Relaxed structures: Immm Nb3B4(101) on P21/c Bi2O3(11-1)

3 cells of Nb3B4(101) on 1 of Bi2O3(11-1), with [1-1-1] along [101]; the film is strained by +1.6% and +0.2% in the plane and −0.3% along its normal. The learned potential PET-MAD placed the film on the substrate, for up to three pairs of terminations. DFT then relaxed up to 6 Å on each side of the interface, with the rest of the substrate held and the rest of the film rigid, and the same atoms of each slab alone.

The interface (48 B, 40 Bi, 36 Nb and 60 O atoms), relaxed in r2SCAN+rVV10:
184
Lattice="7.495 0 0 2.348 9.6882 0 0 0 48" pbc="T T F"
O 6.527 2.749 6.926
Bi 0.905 1.669 6.991
Bi 5.161 0.439 7.072
O 4.873 5.377 7.25
O 9.75 9.609 7.512
Bi 2.728 4.806 7.606
O 6.998 8.149 7.631
O 3.082 1.116 7.691
Bi 4.795 7.592 8.145
O 8.002 5.158 8.292
Bi 6.093 4.132 8.458
O 2.824 6.531 8.741
O 5.373 1.019 9.13
O 0.917 1.921 9.165
O 3.396 3.735 9.307
Bi 8.015 7.04 9.347
O 5.865 6.51 9.646
Bi 3.162 1.479 9.766
Bi 7.298 0.209 9.963
O 4.522 9.041 10.019
Bi 3.374 4.88 11.327
O 8.627 5.824 11.296
Bi 7.568 3.623 11.483
O 7.237 8.405 11.634
O 7.089 1.446 11.822
O 2.318 3.143 11.909
Bi 5.028 7.827 11.872
O 5.35 4.068 12.139
O 2.776 8.272 12.566
Bi 4.73 0.959 12.716
Bi 8.364 7.198 12.979
O 5.17 9.573 13.129
O 7.744 4.089 13.556
Bi 0.57 0.33 13.823
O 3.281 5.014 13.786
O 6.005 6.711 13.873
O 8.202 9.431 14.072
Bi 5.492 4.559 14.234
Bi 2.156 3.296 14.389
O 4.515 2.284 14.497
O 3.431 8.86 15.672
Bi 5.79 7.848 15.779
Bi 2.455 6.585 15.935
O 7.239 1.713 16.097
Bi 5.028 1.125 16.346
O 1.942 4.433 16.296
O 4.665 6.129 16.383
O 7.698 7.055 16.612
O 2.776 1.57 17.04
Bi 7.078 3.945 17.19
Bi 0.869 0.497 17.453
O 5.17 2.872 17.603
O 2.597 7.076 18.03
O 6.005 0.01 18.347
Bi 2.918 3.317 18.297
O 5.629 8.001 18.26
O 0.707 2.729 18.546
Bi 7.84 7.546 18.708
Bi 4.504 6.282 18.863
O 6.863 5.271 18.971
O 3.431 2.159 20.146
Bi 5.79 1.147 20.253
Bi 4.803 9.572 20.409
O 2.092 4.7 20.571
Bi 7.376 4.112 20.82
O 4.29 7.419 20.77
O 7.014 9.116 20.857
O 0.203 0.353 21.086
O 5.124 4.557 21.514
Bi 1.931 6.932 21.663
Bi 3.216 3.484 21.927
O 7.518 5.859 22.077
O 2.597 0.374 22.504
O 5.629 1.3 22.734
O 0.746 3.034 22.764
Bi 5.266 6.304 22.77
O 3.073 5.768 23.056
Bi 0.347 0.929 23.188
Bi 6.848 9.307 23.278
O 9.236 8.226 23.376
O 5.717 5.326 24.751
Bi 8.078 3.962 24.874
Bi 2.464 7.286 25.145
O 4.678 8.045 25.242
O 4.315 0.771 25.335
O 2.041 2.431 25.283
Bi 4.506 2.991 25.294
O 6.623 2.541 25.409
O 7.684 7.702 25.793
O 2.403 9.279 25.854
Bi 2.112 0.456 26.385
Bi 5.927 6.716 26.448
Bi 7.98 9.603 26.948
O 7.822 4.591 27.199
O 4.258 2.817 27.408
O 6.019 8.841 27.54
Bi 1.885 5.948 28.223
Bi 7.172 2.792 28.258
O 2.524 1.222 28.866
O 4.06 7.743 28.868
Nb 4.118 2.558 29.358
Nb 4.849 5.939 29.646
Nb 5.62 9.016 29.565
B 5.276 0.651 30.017
B 6.071 3.926 30.035
B 6.815 7.087 30.054
B 6.935 0.263 30.379
B 8.451 6.692 30.384
B 7.731 3.52 30.459
Nb 1.475 1.503 30.619
Nb 2.349 4.708 30.725
Nb 3.043 7.976 30.67
B 4.742 4.13 31.2
B 4.02 0.913 31.274
B 5.561 7.39 31.318
Nb 7.726 8.607 31.649
Nb 6.162 2.121 31.665
Nb 6.936 5.364 31.672
B 1.632 6.555 32.048
B 0.069 0.124 32.069
B 0.887 3.337 32.077
Nb 3.304 2.775 32.582
Nb 4.079 5.997 32.597
Nb 4.852 9.257 32.601
B 4.553 0.795 32.998
B 5.337 4.013 32.988
B 6.118 7.263 33.018
B 6.288 0.397 33.399
B 7.069 3.62 33.397
B 7.859 6.857 33.396
Nb 0.82 1.637 33.751
Nb 1.603 4.869 33.765
Nb 2.382 8.1 33.752
B 3.301 1.075 34.305
B 4.085 4.295 34.302
B 4.865 7.532 34.314
Nb 5.47 2.291 34.713
Nb 6.252 5.511 34.71
Nb 7.034 8.745 34.71
B 6.857 0.275 35.117
B 7.639 3.504 35.117
B 8.422 6.734 35.117
Nb 2.635 2.926 35.67
Nb 3.417 6.156 35.67
Nb 4.2 9.385 35.67
B 3.871 0.943 36.03
B 4.654 4.173 36.03
B 5.437 7.402 36.03
B 5.609 0.55 36.436
B 6.392 3.779 36.436
B 7.174 7.009 36.436
Nb 7.614 1.793 36.815
Nb 8.397 5.022 36.815
Nb 9.179 8.252 36.815
B 2.605 1.235 37.328
B 3.388 4.465 37.328
B 4.17 7.694 37.328
Nb 4.804 2.437 37.756
Nb 5.587 5.666 37.756
Nb 6.37 8.896 37.756
B 6.195 0.412 38.197
B 6.978 3.642 38.197
B 7.76 6.871 38.197
Nb 1.913 3.099 38.746
Nb 2.696 6.329 38.746
Nb 3.479 9.558 38.746
B 3.176 1.105 39.029
B 3.959 4.334 39.029
B 4.742 7.564 39.029
B 4.888 0.715 39.412
B 5.67 3.945 39.412
B 6.453 7.174 39.412
Nb 6.918 1.949 39.997
Nb 7.701 5.179 39.997
Nb 8.484 8.408 39.997
B 2.004 1.38 40.302
B 2.787 4.61 40.302
B 3.57 7.839 40.302
Nb 4.082 2.61 40.724
Nb 4.864 5.839 40.724
Nb 5.647 9.069 40.724
B 5.309 0.611 41.054
B 6.092 3.84 41.054
B 6.874 7.069 41.054

The slab of P21/c Bi2O3(11-1) alone (40 Bi and 60 O atoms), relaxed in r2SCAN+rVV10:
100
Lattice="7.495 0 0 2.348 9.6882 0 0 0 34.56" pbc="T T F"
Bi 0.905 1.669 6.947
O 6.527 2.749 6.882
Bi 5.161 0.439 7.028
O 4.873 5.377 7.205
O 9.75 9.609 7.468
O 3.082 1.116 7.647
Bi 2.728 4.806 7.561
O 6.998 8.149 7.587
Bi 4.795 7.592 8.101
O 8.002 5.158 8.247
Bi 6.093 4.132 8.414
O 2.824 6.531 8.697
O 5.373 1.019 9.085
O 0.917 1.921 9.121
O 3.396 3.735 9.263
Bi 8.015 7.04 9.303
O 5.865 6.51 9.601
Bi 3.162 1.479 9.722
Bi 7.298 0.209 9.919
O 4.522 9.041 9.975
Bi 3.374 4.88 11.283
O 8.627 5.824 11.252
Bi 7.568 3.623 11.439
O 7.237 8.405 11.589
O 7.089 1.446 11.778
Bi 5.028 7.827 11.828
O 2.318 3.143 11.865
O 5.35 4.068 12.094
O 2.776 8.272 12.522
Bi 4.73 0.959 12.671
Bi 8.364 7.198 12.935
O 5.17 9.573 13.085
O 7.744 4.089 13.512
O 3.281 5.014 13.742
Bi 0.57 0.33 13.778
O 6.005 6.711 13.829
O 8.202 9.431 14.027
Bi 5.492 4.559 14.189
Bi 2.156 3.296 14.345
O 4.515 2.284 14.453
O 3.431 8.86 15.628
Bi 5.79 7.848 15.735
Bi 2.455 6.585 15.891
O 7.239 1.713 16.053
Bi 5.028 1.125 16.302
O 1.942 4.433 16.252
O 4.665 6.129 16.339
O 7.698 7.055 16.568
O 2.776 1.57 16.996
Bi 7.078 3.945 17.145
Bi 0.869 0.497 17.409
O 5.17 2.872 17.559
O 2.597 7.076 17.986
O 5.629 8.001 18.216
O 6.005 0.01 18.302
Bi 2.918 3.317 18.252
O 0.707 2.729 18.502
Bi 7.84 7.546 18.663
Bi 4.504 6.282 18.819
O 6.863 5.271 18.927
O 3.431 2.159 20.102
Bi 5.79 1.147 20.209
Bi 4.803 9.572 20.365
O 2.092 4.7 20.527
O 4.29 7.419 20.726
Bi 7.376 4.112 20.776
O 7.014 9.116 20.813
O 0.203 0.353 21.042
O 5.124 4.557 21.47
Bi 1.931 6.932 21.619
Bi 3.216 3.484 21.883
O 7.518 5.859 22.033
O 2.597 0.374 22.46
O 5.629 1.3 22.69
Bi 5.266 6.304 22.726
O 0.81 3.004 22.814
O 3.058 5.717 22.964
Bi 0.363 0.82 23.12
O 9.174 8.3 23.304
Bi 6.913 9.25 23.266
Bi 8.158 4.243 24.638
O 5.767 5.118 24.596
Bi 4.8 2.973 24.841
O 4.429 7.633 24.959
O 4.555 0.72 25.279
Bi 2.287 7.1 25.255
O 7.029 2.533 25.45
O 2.558 3.408 25.482
O 7.446 7.614 25.846
Bi 1.844 0.33 26.135
O 2.299 8.973 26.316
Bi 5.502 6.535 26.445
O 4.856 3.323 26.91
O 3.299 5.973 26.965
Bi 7.545 9.33 26.981
O 8.048 4.533 27.097
O 5.413 8.776 27.342
Bi 2.783 4.011 27.536
Bi 7.046 2.795 27.622
O 1.407 1.7 27.679

The strained slab of Immm Nb3B4(101) alone (48 B and 36 Nb atoms), relaxed in r2SCAN+rVV10:
84
Lattice="7.495 0 0 2.348 9.6882 0 0 0 25.6" pbc="T T F"
Nb 4.105 2.621 7.108
Nb 4.888 5.851 7.108
Nb 5.67 9.08 7.108
B 5.234 0.65 7.496
B 6.017 3.88 7.496
B 6.8 7.109 7.496
B 6.911 0.258 7.87
B 7.693 3.487 7.87
B 8.476 6.717 7.87
Nb 1.48 1.501 8.145
Nb 2.263 4.731 8.145
Nb 3.045 7.96 8.145
B 3.958 0.941 8.73
B 4.74 4.171 8.73
B 5.523 7.4 8.73
Nb 6.152 2.142 9.124
Nb 6.934 5.372 9.124
Nb 7.717 8.601 9.124
B 0.049 0.12 9.525
B 0.832 3.349 9.525
B 1.614 6.579 9.525
Nb 3.29 2.799 10.055
Nb 4.072 6.028 10.055
Nb 4.855 9.258 10.055
B 4.545 0.809 10.458
B 5.328 4.038 10.458
B 6.111 7.268 10.458
B 6.279 0.408 10.859
B 7.062 3.638 10.858
B 7.845 6.867 10.859
Nb 0.811 1.653 11.211
Nb 1.594 4.882 11.211
Nb 2.377 8.111 11.211
B 3.291 1.085 11.773
B 4.074 4.314 11.773
B 4.856 7.544 11.773
Nb 5.45 2.302 12.187
Nb 6.233 5.531 12.187
Nb 7.016 8.761 12.187
B 6.843 0.289 12.578
B 7.625 3.518 12.578
B 8.408 6.748 12.578
Nb 2.621 2.941 13.131
Nb 3.403 6.17 13.131
Nb 4.186 9.399 13.131
B 3.857 0.958 13.491
B 4.64 4.187 13.491
B 5.423 7.416 13.491
B 5.595 0.564 13.896
B 6.378 3.794 13.896
B 7.16 7.023 13.896
Nb 7.6 1.807 14.275
Nb 8.383 5.037 14.275
Nb 9.165 8.266 14.275
B 2.591 1.249 14.789
B 3.374 4.479 14.789
B 4.157 7.708 14.789
Nb 4.79 2.451 15.216
Nb 5.573 5.68 15.216
Nb 6.356 8.91 15.216
B 6.181 0.426 15.658
B 6.964 3.656 15.658
B 7.746 6.885 15.658
Nb 1.899 3.114 16.206
Nb 2.682 6.343 16.206
Nb 3.465 9.572 16.206
B 3.163 1.119 16.489
B 3.945 4.349 16.489
B 4.728 7.578 16.489
B 4.874 0.729 16.873
B 5.656 3.959 16.873
B 6.439 7.188 16.873
Nb 6.905 1.964 17.457
Nb 7.687 5.193 17.457
Nb 8.47 8.422 17.457
B 1.99 1.394 17.762
B 2.773 4.624 17.762
B 3.556 7.853 17.762
Nb 4.068 2.624 18.184
Nb 4.85 5.853 18.184
Nb 5.633 9.083 18.184
B 5.295 0.625 18.514
B 6.078 3.854 18.514
B 6.86 7.083 18.514

The interface (48 B, 40 Bi, 36 Nb and 60 O atoms), relaxed in r2SCAN+rVV10:
184
Lattice="7.495 0 0 2.348 9.6882 0 0 0 48" pbc="T T F"
Bi 0.905 1.669 6.831
O 6.527 2.749 6.765
Bi 5.161 0.439 6.912
O 4.873 5.377 7.089
Bi 2.728 4.806 7.445
O 9.75 9.609 7.352
O 3.082 1.116 7.531
O 6.998 8.149 7.47
Bi 4.795 7.592 7.984
O 8.002 5.158 8.131
Bi 6.093 4.132 8.298
O 2.824 6.531 8.58
O 5.373 1.019 8.969
O 0.917 1.921 9.004
O 3.396 3.735 9.147
Bi 8.015 7.04 9.187
O 5.865 6.51 9.485
Bi 3.162 1.479 9.605
Bi 7.298 0.209 9.803
O 4.522 9.041 9.858
O 8.627 5.824 11.136
Bi 3.374 4.88 11.166
Bi 7.568 3.623 11.322
O 7.237 8.405 11.473
O 7.089 1.446 11.662
O 2.318 3.143 11.748
Bi 5.028 7.827 11.712
O 5.35 4.068 11.978
O 2.776 8.272 12.405
Bi 4.73 0.959 12.555
Bi 8.364 7.198 12.819
O 5.17 9.573 12.968
O 7.744 4.089 13.396
O 3.281 5.014 13.625
Bi 0.57 0.33 13.662
O 6.005 6.711 13.712
O 8.202 9.431 13.911
Bi 5.492 4.559 14.073
Bi 2.156 3.296 14.229
O 4.515 2.284 14.336
O 3.431 8.86 15.511
Bi 5.79 7.848 15.619
Bi 2.455 6.585 15.775
O 7.239 1.713 15.937
O 1.942 4.433 16.136
Bi 5.028 1.125 16.186
O 4.665 6.129 16.222
O 7.698 7.055 16.452
O 2.776 1.57 16.879
Bi 7.078 3.945 17.029
Bi 0.869 0.497 17.293
O 5.17 2.872 17.442
O 2.597 7.076 17.87
Bi 2.918 3.317 18.136
O 5.629 8.001 18.099
O 6.005 0.01 18.186
O 0.707 2.729 18.385
Bi 7.84 7.546 18.547
Bi 4.504 6.282 18.703
O 6.863 5.271 18.81
O 3.431 2.159 19.985
Bi 5.79 1.147 20.093
Bi 4.803 9.572 20.248
O 2.092 4.7 20.41
O 4.29 7.419 20.61
Bi 7.376 4.112 20.66
O 7.014 9.116 20.696
O 0.203 0.353 20.926
O 5.124 4.557 21.353
Bi 1.931 6.932 21.503
Bi 3.216 3.484 21.767
O 7.518 5.859 21.916
O 2.597 0.374 22.344
O 0.918 2.896 22.435
O 5.629 1.3 22.573
Bi 5.266 6.304 22.61
O 3.068 5.791 22.916
Bi 0.37 0.913 23.025
Bi 6.83 9.295 23.165
O 9.128 8.159 23.352
Bi 8.17 4.197 24.422
O 5.771 5.214 24.454
Bi 4.906 2.976 24.627
O 6.981 2.511 24.893
O 4.34 8.145 24.943
Bi 2.338 7.246 25.114
O 4.38 0.731 25.192
O 2.376 3.125 25.219
O 7.49 7.672 25.945
Bi 1.936 0.181 26.174
O 9.699 9.142 26.221
O 7.815 4.871 26.518
Bi 6.079 6.019 26.525
O 4.797 3.73 26.598
Bi 7.713 9.51 26.925
Bi 2.75 3.875 27.21
O 4.962 8.664 27.845
O 3.103 1.839 28.058
O 3.779 5.77 28.231
Bi 7.362 2.678 28.488
Nb 5.311 8.377 29.69
B 5.501 3.212 29.762
B 6.397 6.429 29.788
B 7.175 9.589 29.821
Nb 3.657 1.844 29.854
Nb 4.419 5.255 29.857
B 1.155 2.443 30.604
B 1.934 5.702 30.681
B 2.702 8.916 30.675
Nb 6.423 1.192 30.94
Nb 7.236 4.54 30.905
Nb 8.019 7.718 30.958
B 4.205 0.033 31.412
B 5.015 3.289 31.378
B 5.799 6.546 31.398
Nb 1.791 0.58 31.849
Nb 2.585 3.849 31.853
Nb 3.358 7.081 31.855
B 8.047 2.593 32.244
B 8.824 5.835 32.308
B 9.601 9.049 32.311
B 6.33 2.992 32.656
B 7.109 6.234 32.688
B 7.878 9.439 32.693
Nb 4.288 1.751 33.035
Nb 5.082 4.989 33.033
Nb 5.85 8.208 33.048
B 1.805 2.306 33.582
B 2.592 5.538 33.604
B 3.373 8.768 33.612
Nb 7.135 1.105 34
Nb 7.918 4.333 33.994
Nb 8.704 7.562 34.016
B 5.754 3.122 34.392
B 6.535 6.352 34.405
B 7.313 9.578 34.408
Nb 2.467 0.457 34.961
Nb 3.251 3.681 34.958
Nb 4.035 6.911 34.961
B 1.232 2.448 35.325
B 2.015 5.677 35.325
B 2.797 8.906 35.325
B 6.992 2.842 35.72
B 7.774 6.071 35.72
B 8.557 9.3 35.72
Nb 4.973 1.591 36.091
Nb 5.756 4.821 36.091
Nb 6.538 8.05 36.091
B 2.482 2.16 36.638
B 3.265 5.389 36.638
B 4.048 8.619 36.638
Nb 0.308 0.952 37.047
Nb 1.091 4.181 37.047
Nb 1.874 7.41 37.047
B 6.417 2.97 37.443
B 7.199 6.199 37.443
B 7.982 9.428 37.443
Nb 3.154 0.298 38.011
Nb 3.937 3.527 38.011
Nb 4.72 6.757 38.011
B 1.908 2.29 38.378
B 2.691 5.52 38.378
B 3.473 8.749 38.378
B 7.683 2.678 38.764
B 8.466 5.907 38.764
B 9.248 9.136 38.764
Nb 5.663 1.437 39.195
Nb 6.446 4.666 39.195
Nb 7.229 7.895 39.195
B 3.207 1.99 39.633
B 3.99 5.22 39.633
B 4.772 8.449 39.633
Nb 0.986 0.798 40.142
Nb 1.768 4.027 40.142
Nb 2.551 7.257 40.142
B 7.096 2.814 40.396
B 7.878 6.044 40.396
B 8.661 9.273 40.396
Nb 3.735 0.16 41.039
Nb 4.518 3.389 41.039
Nb 5.301 6.619 41.039
B 2.704 2.112 41.265
B 3.487 5.341 41.265
B 4.27 8.571 41.265

The strained slab of Immm Nb3B4(101) alone (48 B and 36 Nb atoms), relaxed in r2SCAN+rVV10:
84
Lattice="7.495 0 0 2.348 9.6882 0 0 0 25.6" pbc="T T F"
B 5.524 3.167 7.037
B 6.306 6.396 7.037
B 7.089 9.626 7.037
Nb 3.704 1.891 7.309
Nb 4.487 5.12 7.309
Nb 5.269 8.35 7.309
B 1.176 2.462 7.933
B 1.959 5.691 7.933
B 2.741 8.921 7.933
Nb 6.475 1.253 8.194
Nb 7.258 4.482 8.194
Nb 8.04 7.712 8.194
B 4.248 0.056 8.678
B 5.03 3.286 8.678
B 5.813 6.515 8.678
Nb 1.796 0.607 9.138
Nb 2.579 3.836 9.138
Nb 3.361 7.066 9.138
B 8.058 2.594 9.553
B 8.841 5.823 9.553
B 9.624 9.053 9.553
B 6.337 2.988 9.935
B 7.12 6.218 9.935
B 7.902 9.447 9.935
Nb 4.298 1.751 10.312
Nb 5.08 4.98 10.312
Nb 5.863 8.21 10.312
B 1.814 2.307 10.889
B 2.596 5.536 10.889
B 3.379 8.765 10.889
Nb 7.143 1.105 11.275
Nb 7.925 4.334 11.275
Nb 8.708 7.564 11.275
B 5.76 3.123 11.679
B 6.542 6.352 11.679
B 7.325 9.582 11.679
Nb 2.48 0.45 12.243
Nb 3.262 3.679 12.243
Nb 4.045 6.909 12.243
B 1.238 2.447 12.602
B 2.02 5.676 12.602
B 2.803 8.905 12.602
B 6.997 2.841 12.997
B 7.78 6.07 12.997
B 8.563 9.3 12.997
Nb 4.979 1.59 13.368
Nb 5.762 4.82 13.368
Nb 6.544 8.049 13.368
B 2.488 2.159 13.915
B 3.271 5.388 13.915
B 4.053 8.618 13.915
Nb 0.314 0.951 14.324
Nb 1.097 4.18 14.324
Nb 1.88 7.409 14.324
B 6.422 2.969 14.72
B 7.205 6.198 14.72
B 7.988 9.428 14.72
Nb 3.16 0.297 15.288
Nb 3.943 3.527 15.288
Nb 4.725 6.756 15.288
B 1.914 2.289 15.655
B 2.696 5.519 15.655
B 3.479 8.748 15.655
B 7.689 2.677 16.041
B 8.471 5.906 16.041
B 9.254 9.136 16.041
Nb 5.669 1.436 16.472
Nb 6.452 4.665 16.472
Nb 7.235 7.894 16.472
B 3.213 1.989 16.91
B 3.996 5.219 16.91
B 4.778 8.448 16.91
Nb 0.991 0.797 17.419
Nb 1.774 4.026 17.419
Nb 2.557 7.256 17.419
B 7.101 2.814 17.673
B 7.884 6.043 17.673
B 8.667 9.272 17.673
Nb 3.741 0.159 18.316
Nb 4.524 3.388 18.316
Nb 5.307 6.618 18.316
B 2.71 2.111 18.541
B 3.493 5.341 18.541
B 4.276 8.57 18.541

The interface (48 B, 40 Bi, 36 Nb and 60 O atoms), relaxed in r2SCAN+rVV10:
184
Lattice="7.495 0 0 2.348 9.6882 0 0 0 48" pbc="T T F"
Bi 0.905 1.669 7.047
O 6.527 2.749 6.981
Bi 5.161 0.439 7.127
O 4.873 5.377 7.305
O 9.75 9.609 7.567
O 3.082 1.116 7.747
Bi 2.728 4.806 7.661
O 6.998 8.149 7.686
Bi 4.795 7.592 8.2
O 8.002 5.158 8.347
Bi 6.093 4.132 8.513
O 2.824 6.531 8.796
O 5.373 1.019 9.185
O 0.917 1.921 9.22
O 3.396 3.735 9.363
Bi 8.015 7.04 9.402
O 5.865 6.51 9.701
Bi 3.162 1.479 9.821
Bi 7.298 0.209 10.018
O 4.522 9.041 10.074
Bi 3.374 4.88 11.382
O 8.627 5.824 11.352
Bi 7.568 3.623 11.538
O 7.237 8.405 11.689
O 7.089 1.446 11.877
Bi 5.028 7.827 11.927
O 2.318 3.143 11.964
O 5.35 4.068 12.194
O 2.776 8.272 12.621
Bi 4.73 0.959 12.771
Bi 8.364 7.198 13.034
O 5.17 9.573 13.184
O 7.744 4.089 13.611
O 3.281 5.014 13.841
Bi 0.57 0.33 13.878
O 6.005 6.711 13.928
O 8.202 9.431 14.127
Bi 5.492 4.559 14.289
Bi 2.156 3.296 14.445
O 4.515 2.284 14.552
O 3.431 8.86 15.727
Bi 5.79 7.848 15.834
Bi 2.455 6.585 15.99
O 7.239 1.713 16.152
Bi 5.028 1.125 16.401
O 1.942 4.433 16.351
O 4.665 6.129 16.438
O 7.698 7.055 16.668
O 2.776 1.57 17.095
Bi 7.078 3.945 17.245
Bi 0.869 0.497 17.508
O 5.17 2.872 17.658
O 2.597 7.076 18.085
O 5.629 8.001 18.315
O 6.005 0.01 18.402
Bi 2.918 3.317 18.352
O 0.707 2.729 18.601
Bi 7.84 7.546 18.763
Bi 4.504 6.282 18.919
O 6.863 5.271 19.026
O 3.431 2.159 20.201
Bi 5.79 1.147 20.308
Bi 4.803 9.572 20.464
O 2.092 4.7 20.626
O 4.29 7.419 20.825
Bi 7.376 4.112 20.875
O 7.014 9.116 20.912
O 0.203 0.353 21.142
O 5.124 4.557 21.569
Bi 1.931 6.932 21.719
Bi 3.216 3.484 21.982
O 7.518 5.859 22.132
O 2.597 0.374 22.559
O 5.629 1.3 22.789
O 0.861 2.991 22.803
Bi 5.266 6.304 22.826
O 3.063 5.719 23.069
Bi 0.339 0.878 23.238
Bi 6.807 9.275 23.413
O 9.378 8.219 23.546
Bi 8.143 4.208 24.672
Bi 4.69 2.913 24.839
O 5.665 5.274 24.752
O 4.693 8.168 25.144
O 4.229 0.789 25.199
O 6.864 2.581 25.267
Bi 2.552 7.288 25.343
O 2.359 3.245 25.545
O 7.81 7.586 25.955
Bi 2.223 0.325 26.262
Bi 6.079 6.474 26.576
O 2.562 9.028 26.557
O 4.683 3.266 26.982
O 7.54 4.704 27.006
Bi 2.695 4.353 27.624
Bi 8.072 9.211 27.59
Bi 6.693 2.856 27.692
O 5.581 8.96 27.8
O 3.99 6.069 27.974
O 2.165 1.455 29.061
B 6.647 7.132 29.628
B 5.144 0.77 29.704
B 5.811 3.949 29.695
Nb 4.546 6.004 29.824
Nb 5.379 9.162 29.798
Nb 3.836 2.657 29.999
B 1.588 1.534 30.322
B 2.431 4.666 30.411
B 3.302 8.007 30.389
Nb 7.424 5.284 30.734
Nb 8.213 8.494 30.704
Nb 6.639 2.044 30.827
B 4.603 0.782 31.303
B 5.405 4.07 31.304
B 6.183 7.268 31.274
B 3.692 4.446 31.642
B 2.898 1.188 31.659
B 4.498 7.676 31.651
Nb 2.441 6.449 31.944
Nb 1.648 3.204 32.007
Nb 3.217 9.646 31.988
B 5.914 0.505 32.539
B 6.702 3.765 32.539
B 7.483 6.976 32.504
Nb 4.519 2.551 32.959
Nb 5.306 5.786 32.971
Nb 6.081 8.985 32.965
B 2.334 1.329 33.359
B 3.121 4.579 33.369
B 3.907 7.79 33.374
Nb 7.343 1.899 33.91
Nb 8.131 5.132 33.894
Nb 8.912 8.349 33.889
B 5.324 0.65 34.282
B 6.112 3.89 34.283
B 6.898 7.113 34.273
B 3.593 1.051 34.679
B 4.375 4.287 34.681
B 5.157 7.514 34.683
Nb 2.354 3.033 35.048
Nb 3.137 6.262 35.048
Nb 3.92 9.492 35.048
B 6.577 0.384 35.601
B 7.359 3.614 35.601
B 8.142 6.843 35.601
Nb 5.185 2.397 35.999
Nb 5.967 5.627 35.999
Nb 6.75 8.856 35.999
B 3.009 1.187 36.409
B 3.791 4.416 36.409
B 4.574 7.646 36.409
Nb 0.529 1.746 36.959
Nb 1.311 4.975 36.959
Nb 2.094 8.205 36.959
B 6.006 0.505 37.315
B 6.789 3.735 37.315
B 7.571 6.964 37.315
B 4.265 0.9 37.709
B 5.048 4.13 37.709
B 5.831 7.359 37.709
Nb 3.022 2.893 38.138
Nb 3.805 6.123 38.138
Nb 4.587 9.352 38.138
B 7.286 0.21 38.64
B 8.068 3.439 38.64
B 8.851 6.669 38.64
Nb 5.892 2.234 39.049
Nb 6.675 5.463 39.049
Nb 7.458 8.693 39.049
B 3.697 1.034 39.443
B 4.48 4.263 39.443
B 5.263 7.492 39.443
Nb 1.195 1.593 40.052
Nb 1.978 4.822 40.052
Nb 2.761 8.052 40.052
B 6.652 0.353 40.298
B 7.434 3.583 40.298
B 8.217 6.812 40.298
B 4.975 0.739 40.674
B 5.758 3.968 40.674
B 6.54 7.197 40.674
Nb 3.876 2.7 41.091
Nb 4.658 5.93 41.091
Nb 5.441 9.159 41.091

The strained slab of Immm Nb3B4(101) alone (48 B and 36 Nb atoms), relaxed in r2SCAN+rVV10:
84
Lattice="7.495 0 0 2.348 9.6882 0 0 0 25.6" pbc="T T F"
B 5.104 0.712 7.081
B 5.886 3.941 7.081
B 6.669 7.171 7.081
Nb 3.855 2.711 7.434
Nb 4.637 5.94 7.434
Nb 5.42 9.169 7.434
B 1.764 1.489 7.826
B 2.547 4.719 7.826
B 3.33 7.948 7.826
Nb 6.699 2.052 8.135
Nb 7.482 5.282 8.135
Nb 8.264 8.511 8.135
B 4.664 0.816 8.723
B 5.447 4.046 8.723
B 6.23 7.275 8.723
B 2.951 1.208 9.099
B 3.734 4.438 9.099
B 4.516 7.667 9.099
Nb 1.683 3.205 9.399
Nb 2.466 6.434 9.399
Nb 3.249 9.664 9.399
B 5.959 0.522 9.935
B 6.742 3.752 9.935
B 7.525 6.981 9.935
Nb 4.558 2.55 10.391
Nb 5.341 5.779 10.391
Nb 6.124 9.008 10.391
B 2.372 1.341 10.801
B 3.155 4.57 10.801
B 3.938 7.8 10.801
Nb 7.379 1.906 11.321
Nb 8.161 5.136 11.321
Nb 8.944 8.365 11.321
B 5.366 0.66 11.706
B 6.149 3.889 11.706
B 6.932 7.119 11.706
B 3.633 1.06 12.114
B 4.416 4.289 12.114
B 5.198 7.518 12.114
Nb 2.392 3.036 12.473
Nb 3.175 6.266 12.473
Nb 3.957 9.495 12.473
B 6.614 0.387 13.026
B 7.397 3.617 13.026
B 8.18 6.846 13.026
Nb 5.222 2.401 13.424
Nb 6.005 5.63 13.424
Nb 6.788 8.859 13.424
B 3.046 1.19 13.834
B 3.829 4.42 13.834
B 4.611 7.649 13.834
Nb 0.566 1.749 14.384
Nb 1.349 4.979 14.384
Nb 2.131 8.208 14.384
B 6.044 0.509 14.74
B 6.826 3.738 14.74
B 7.609 6.967 14.74
B 4.303 0.903 15.134
B 5.085 4.133 15.134
B 5.868 7.362 15.134
Nb 3.06 2.897 15.563
Nb 3.842 6.126 15.563
Nb 4.625 9.355 15.563
B 7.323 0.213 16.066
B 8.106 3.443 16.066
B 8.889 6.672 16.066
Nb 5.93 2.237 16.474
Nb 6.713 5.467 16.474
Nb 7.495 8.696 16.474
B 3.735 1.037 16.868
B 4.518 4.266 16.868
B 5.3 7.496 16.868
Nb 1.233 1.596 17.477
Nb 2.015 4.825 17.477
Nb 2.798 8.055 17.477
B 6.689 0.356 17.724
B 7.472 3.586 17.724
B 8.254 6.815 17.724
B 5.013 0.742 18.1
B 5.795 3.971 18.1
B 6.578 7.201 18.1
Nb 3.913 2.704 18.516
Nb 4.696 5.933 18.516
Nb 5.479 9.162 18.516
